Relaxed surfaces of BiTeSe4 (P2/m)

Miller indices refer to the conventional cell with roughly a = 6.5 Å, b = 3.9 Å, c = 6.9 Å, beta = 110.7°. A slab's termination, or an adsorbate's site, needn't be the most stable one. Unless it was free, the lattice is the bulk crystal's, which may come from another functional.

A (20-1) slab (10 Bi, 40 Se and 10 Te atoms), relaxed in r2SCAN+D3(BJ) with the first 26 atoms held:
60
Lattice="3.9335 0 0 0 25.9575 0 0 0 30.6622" pbc="T T F"
Bi 0 12.137 12.091
Bi 0 25.116 12.091
Se 0 3.937 12.727
Se 0 16.915 12.727
Se 1.967 10.247 13.023
Se 1.967 23.226 13.023
Te 1.967 2.193 13.711
Te 1.967 15.171 13.711
Se 1.967 7.116 14.398
Se 1.967 20.095 14.398
Se 0 0.448 14.695
Se 0 13.427 14.695
Bi 0 5.227 15.331
Bi 0 18.206 15.331
Se 0 10.005 15.968
Se 0 22.984 15.968
Se 1.967 3.337 16.264
Se 1.967 16.316 16.264
Te 1.967 8.261 16.951
Te 1.967 21.24 16.951
Se 1.967 0.206 17.639
Se 1.967 13.185 17.639
Se 0 6.517 17.935
Se 0 19.496 17.935
Bi 0 11.295 18.572
Bi 0 24.274 18.572
Te 1.967 2.866 7.598
Se 1.967 8.175 7.746
Se 1.967 20.615 7.929
Se 0 1.251 7.989
Se 1.967 16.4 8.275
Bi 0 6.352 8.534
Bi 0 19.031 8.993
Se 0 10.878 9.445
Se 0 15.312 9.463
Se 0 23.716 9.489
Se 1.967 4.199 9.683
Te 1.967 9.207 10.394
Te 1.967 22.115 10.607
Se 1.967 14.057 10.999
Se 0 7.202 11.108
Se 1.967 1.012 11.167
Se 0 20.205 11.462
Se 0 3.228 19.2
Se 1.967 22.42 19.495
Se 0 16.231 19.554
Se 1.967 9.376 19.663
Te 1.967 1.318 20.055
Te 1.967 14.225 20.268
Se 1.967 19.233 20.98
Se 0 8.121 21.199
Se 0 12.554 21.217
Se 0 25.674 21.173
Bi 0 4.401 21.669
Bi 0 17.08 22.128
Se 1.967 7.033 22.387
Se 1.967 2.817 22.734
Se 0 22.181 22.673
Se 1.967 15.258 22.916
Te 1.967 20.567 23.064

A (20-1) slab (10 Bi, 40 Se and 10 Te atoms), relaxed in r2SCAN+D3(BJ) with the first 24 atoms held:
60
Lattice="7.8671 0 0 0 12.9788 0 0 0 30.0258" pbc="T T F"
Te 1.967 9.103 12.091
Te 5.9 9.103 12.091
Se 1.967 1.048 12.778
Se 5.9 1.048 12.778
Se 0 7.359 13.074
Se 3.934 7.359 13.074
Bi 0 12.137 13.711
Bi 3.934 12.137 13.711
Se 0 3.937 14.347
Se 3.934 3.937 14.347
Se 1.967 10.247 14.644
Se 5.9 10.247 14.644
Te 1.967 2.193 15.331
Te 5.9 2.193 15.331
Se 1.967 7.116 16.019
Se 5.9 7.116 16.019
Se 0 0.448 16.315
Se 3.934 0.448 16.315
Bi 0 5.227 16.951
Bi 3.934 5.227 16.951
Se 0 10.005 17.588
Se 3.934 10.005 17.588
Se 1.967 3.337 17.884
Se 5.9 3.337 17.884
Bi 0.001 12.951 7.288
Bi 3.935 12.951 7.286
Se 3.939 4.771 7.801
Se 7.863 4.769 7.8
Se 1.968 11.207 7.769
Se 5.901 11.212 7.79
Te 1.963 3.093 8.808
Te 5.898 3.124 8.789
Se 5.9 7.949 9.502
Se 1.968 7.952 9.503
Se 0.007 1.164 9.701
Se 3.928 1.163 9.698
Bi 0 6.168 10.438
Bi 3.933 6.166 10.438
Se -0.001 10.818 11.107
Se 3.935 10.822 11.11
Se 1.967 3.955 11.178
Se 5.899 3.957 11.172
Te 1.912 8.232 18.431
Te 5.848 8.338 18.362
Se 3.933 6.418 19.427
Se 0.037 6.564 19.517
Se 1.769 0.243 19.703
Se 5.785 0.203 19.681
Se 3.81 3.366 20.805
Se 7.646 3.46 20.762
Bi 7.721 11.362 20.936
Bi 3.792 11.488 20.925
Se 2.571 8.119 21.62
Se 5.073 8.194 21.621
Te 5.83 1.88 21.68
Te 1.869 1.774 21.777
Se 1.908 10.062 22.722
Se 5.646 10.162 22.761
Se 7.748 0.019 23.05
Se 3.719 0.197 23.029

A (100) slab (3 Bi, 12 Se and 3 Te atoms), relaxed in r2SCAN+D3(BJ):
18
Lattice="3.9335 0 0 0 6.8795 0 0 0 30.1123" pbc="T T F"
Se 1.967 1.171 7.238
Se 0 4.445 7.258
Te 1.967 3.364 8.931
Bi 0 6.815 8.949
Se 0 2.298 10.63
Se 1.967 5.59 10.655
Se 1.967 3.539 13.344
Se 0 6.825 13.369
Bi 0 2.31 15.056
Te 1.967 5.75 15.056
Se 0 4.675 16.743
Se 1.967 1.081 16.768
Se 0 2.322 19.482
Se 1.967 5.91 19.457
Te 1.967 1.256 21.182
Bi 0 4.685 21.163
Se 0 0.176 22.854
Se 1.967 3.449 22.874

A (11-2) slab (5 Bi, 20 Se and 5 Te atoms), relaxed in r2SCAN+D3(BJ) with the first 10 atoms held:
30
Lattice="7.6278 0 0 1.4873 8.4565 0 0 0 27.3175" pbc="T T F"
Te 1.515 7.508 11.68
Se 3.584 1.554 12.359
Se 7.669 1.766 12.394
Bi 3.571 4.373 12.962
Se 7.1 6.98 13.531
Se 3.558 7.191 13.565
Te 5.627 1.238 14.245
Se 1.556 3.741 14.924
Se 5.641 3.952 14.958
Bi 1.542 6.559 15.527
Se 0.853 4.481 7.217
Bi 0.607 0.188 7.934
Se 7.124 2.745 7.86
Se 3.454 2.386 8.416
Te 3.002 4.78 9.001
Se 7.51 7.889 9.227
Se 3.624 8.012 10.011
Bi 5.506 2.185 10.414
Se 5.267 4.965 10.661
Se 1.349 4.677 10.983
Se 3.5 0.746 15.987
Se 7.327 0.883 16.528
Te 3.491 3.281 16.717
Se 3.665 6.22 17.618
Se 7.463 5.497 17.876
Bi 5.39 0.136 18.26
Se 2.559 2.408 19.177
Se 4.892 2.731 19.274
Te 1.805 5.939 19.376
Se 8.973 8.281 20.172

A (011) slab (5 Bi, 20 Se and 5 Te atoms), relaxed in r2SCAN+D3(BJ):
30
Lattice="6.5353 0 0 -2.4319 7.5423 0 0 0 29.5692" pbc="T T F"
Se 1.173 2.528 6.888
Se 0.824 6.047 7.675
Te -0.694 3.766 7.932
Bi 0.243 0.062 8.038
Se 4.461 1.407 8.536
Se 2.771 5.174 8.645
Se 1.158 0.455 10.515
Se -0.068 4.055 10.461
Te 5.252 1.716 11.377
Bi 3.914 5.524 11.427
Se 2.935 2.937 12.165
Se 1.61 6.841 12.326
Se -0.046 2.053 13.769
Se -1.315 5.961 13.88
Bi 4.103 3.439 14.785
Te 2.888 7.211 14.785
Se 2.987 0.917 15.689
Se 1.717 4.826 15.8
Se 0.061 0.038 17.243
Se -1.264 3.942 17.404
Bi 4.293 1.355 18.143
Te 2.955 5.163 18.193
Se 1.74 2.824 19.108
Se 0.514 6.424 19.054
Se 5.436 1.705 20.924
Se 3.746 5.472 21.033
Bi 1.429 6.817 21.532
Te 2.365 3.113 21.638
Se 0.848 0.832 21.894
Se 0.498 4.35 22.681

A (11-1) slab (10 Bi, 40 Se and 10 Te atoms), relaxed in r2SCAN+D3(BJ) with the first 28 atoms held:
60
Lattice="7.6278 0 0 -0.5963 13.5486 0 0 0 30.6422" pbc="T T F"
Te 2.001 1.282 12.12
Bi -0.055 4.669 12.12
Te 5.517 8.056 12.12
Bi 3.461 11.443 12.12
Se 4.043 2.471 13.633
Se -0.069 9.246 13.633
Se -0.042 2.288 13.745
Se 1.96 5.997 13.696
Se 3.474 9.063 13.745
Se 5.476 12.771 13.696
Se 5.503 5.814 13.808
Se 1.391 12.588 13.808
Te 4.029 0.229 15.321
Bi 1.973 3.616 15.321
Te -0.083 7.003 15.321
Bi 5.489 10.39 15.321
Se 6.072 1.419 16.835
Se 1.96 8.193 16.835
Se 1.987 1.236 16.946
Se 3.989 4.944 16.897
Se 5.502 8.01 16.946
Se -0.123 11.718 16.897
Se -0.097 4.761 17.009
Se 3.419 11.535 17.009
Bi 4.002 2.563 18.523
Te 1.946 5.951 18.523
Bi -0.11 9.338 18.523
Te 5.462 12.725 18.523
Se 3.608 4.484 7.114
Se 7.124 11.258 7.114
Se 1.492 5.383 7.451
Se 5.008 12.158 7.451
Bi 5.625 6.13 8.627
Bi 1.512 12.904 8.627
Te 0.951 3.177 8.707
Te 4.466 9.951 8.707
Se 6.119 3.499 9.426
Se 2.007 10.273 9.426
Se 0.177 0.328 10.187
Se 3.693 7.102 10.187
Se 4.044 0.339 10.479
Se -0.068 7.114 10.479
Se 2.397 3.762 10.746
Se 5.913 10.536 10.746
Se 1.53 3.495 19.817
Se 5.046 10.269 19.817
Se 3.997 0.101 20.273
Se -0.115 6.875 20.273
Se 3.809 6.738 20.388
Se -0.303 13.512 20.388
Te 3.124 3.941 21.788
Te 6.64 10.715 21.788
Bi 5.928 0.462 22.129
Bi 1.816 7.236 22.129
Se 6.325 3.146 22.413
Se 2.213 9.92 22.413
Se 2.22 1.771 22.917
Se 5.736 8.546 22.917
Se 0.317 2.567 24.043
Se 3.833 9.341 24.043
